Relaxed structures from a DFT study of XeF2 adsorbed on α-cristobalite SiO2(101) with 2.4 OSiMe3 and 2.4 OH per nm²

They can include metastable forms and reference structures, such as a clean host or a free molecule. Learned potentials proposed many of the starting structures, and made any amorphous part.

A slab (C12H48O64Si36), relaxed in r2SCAN+rVV10 with the first 40 atoms held:
160
Lattice="12.8567 0 0 -2.0524 12.6918 0 0 0 29" pbc="T T F"
H 7.08 2.814 5
H 3.353 5.987 5
H -0.375 9.16 5
H 8.755 12.333 5
H 1.73 0.184 5.474
H 10.859 3.357 5.474
H 7.132 6.53 5.474
H 3.405 9.703 5.474
O 5.86 1.102 6.332
O 2.133 4.275 6.332
O 11.262 7.448 6.332
O 7.535 10.621 6.332
Si 6.589 2.542 6.355
Si 2.862 5.715 6.355
Si -0.866 8.888 6.355
Si 8.264 12.061 6.355
Si 2.254 0.294 6.843
O 9.267 0.518 6.773
Si 11.383 3.467 6.843
O 5.539 3.691 6.773
Si 7.656 6.64 6.843
O 1.812 6.864 6.773
Si 3.929 9.813 6.843
O 10.941 10.037 6.773
O 0 2.816 6.898
O 9.129 5.989 6.898
O 5.402 9.162 6.898
O 1.675 12.335 6.898
Si 5.232 0.017 7.345
O 2.383 1.84 7.29
Si 1.505 3.19 7.345
O 11.512 5.013 7.29
Si 10.634 6.363 7.345
O 7.785 8.186 7.29
Si 6.907 9.536 7.345
O 4.058 11.358 7.29
O 7.806 2.577 7.414
O 4.078 5.75 7.414
O 0.351 8.923 7.414
O 9.48 12.096 7.414
Si 9.104 1.723 7.833
Si 5.376 4.89 7.845
Si 1.649 8.067 7.841
O 10.411 2.672 7.866
O 6.68 5.846 7.867
O 2.957 9.016 7.866
Si 10.777 11.235 7.853
O -0.774 12.189 7.865
O 5.28 0.637 8.834
O 1.537 3.81 8.844
O 10.677 7.005 8.828
O 6.92 10.14 8.853
O 8.88 1.13 9.309
O 5.181 4.281 9.327
O 1.444 7.474 9.326
O 10.575 10.648 9.344
O 9.543 5.108 10.205
O 2.106 11.428 10.249
Si 4.822 0.208 10.319
O 0.459 1.905 10.268
Si 1.102 3.385 10.341
Si 10.217 6.576 10.313
O 5.841 8.268 10.322
Si 6.484 9.752 10.363
O 11.08 0.581 10.665
O 3.706 1.249 10.847
Si 9.592 1.191 10.751
O 7.354 3.746 10.768
Si 5.847 4.321 10.798
O 3.605 6.92 10.754
Si 2.113 7.536 10.793
O -0.123 10.112 10.78
Si -1.627 10.691 10.825
O -0.003 4.409 10.927
O 9.122 7.616 10.88
O 5.399 10.799 10.936
O 6.078 0.278 11.324
Si 12.541 0.903 11.279
O 9.706 2.711 11.305
O 2.369 3.44 11.342
Si 8.859 4.085 11.258
O 11.484 6.597 11.31
Si 5.091 7.234 11.303
Si 1.373 10.439 11.307
O 5.913 5.84 11.359
O 2.18 9.042 11.369
O 7.757 9.799 11.354
O -1.552 12.207 11.392
O 8.698 0.314 11.749
Si 3.606 2.521 11.837
O 4.956 3.412 11.787
O 1.229 6.621 11.778
O 10.337 9.783 11.817
Si -0.119 5.733 11.851
Si 8.989 8.893 11.872
Si 5.295 12.122 11.863
O 12.462 1.527 12.774
O 8.921 4.695 12.761
O 5.082 7.925 12.771
O 1.39 11.072 12.8
H 12.069 2.398 12.882
H 8.467 5.527 12.925
H 1.064 11.969 12.921
O 3.367 1.976 13.331
O -0.33 5.323 13.391
O 8.737 8.365 13.364
O 5.131 11.81 13.429
H 7.565 2.278 13.494
H 4.605 7.513 13.493
H -0.075 8.39 13.588
H 11.067 8.094 13.88
H 5.944 1.817 14.005
H 3.646 4.934 14.138
H 6.694 6.174 14.071
H 6.078 9.622 14.195
C 6.991 1.83 14.309
C -0.796 8.002 14.314
H 7.922 12.069 14.312
H 9.87 1.125 14.422
H 0.85 3.483 14.458
H 5.114 4.081 14.629
Si 7.623 0.117 14.693
C 9.489 0.194 14.849
Si -0.338 6.26 14.774
H 2.074 6.757 14.797
Si 8.003 8.157 14.834
Si 3.144 2.62 14.851
C 4.064 4.245 14.879
C 7.327 6.418 14.929
H 0.833 1.823 15.049
H 8.101 5.653 15.015
C 6.648 9.391 15.093
H 7.092 2.494 15.173
C 1.322 2.794 15.159
H -0.749 8.656 15.188
H 10.339 5.342 15.49
C 1.364 6.353 15.524
H 7.069 10.319 15.481
H 6.698 6.331 15.821
H 5.949 9.013 15.845
H 9.813 0.15 15.893
H 3.458 0.418 15.919
H 4.015 4.733 15.854
H 1.741 5.396 15.876
C 11.342 5.386 15.919
H 3.726 11.861 16.035
C 3.831 1.429 16.1
H 4.918 1.393 16.092
H 11.681 4.356 16.059
H 9.709 9.417 16.093
H 1.136 3.154 16.174
H 10.045 7.687 16.206
C 9.251 8.43 16.188
C 4.769 12.12 16.227
H 1.341 7.042 16.373
H 5.276 11.223 16.578
H 11.28 5.855 16.902
H 6.842 0.162 17.037
H 3.512 1.721 17.104
H 8.736 8.396 17.153
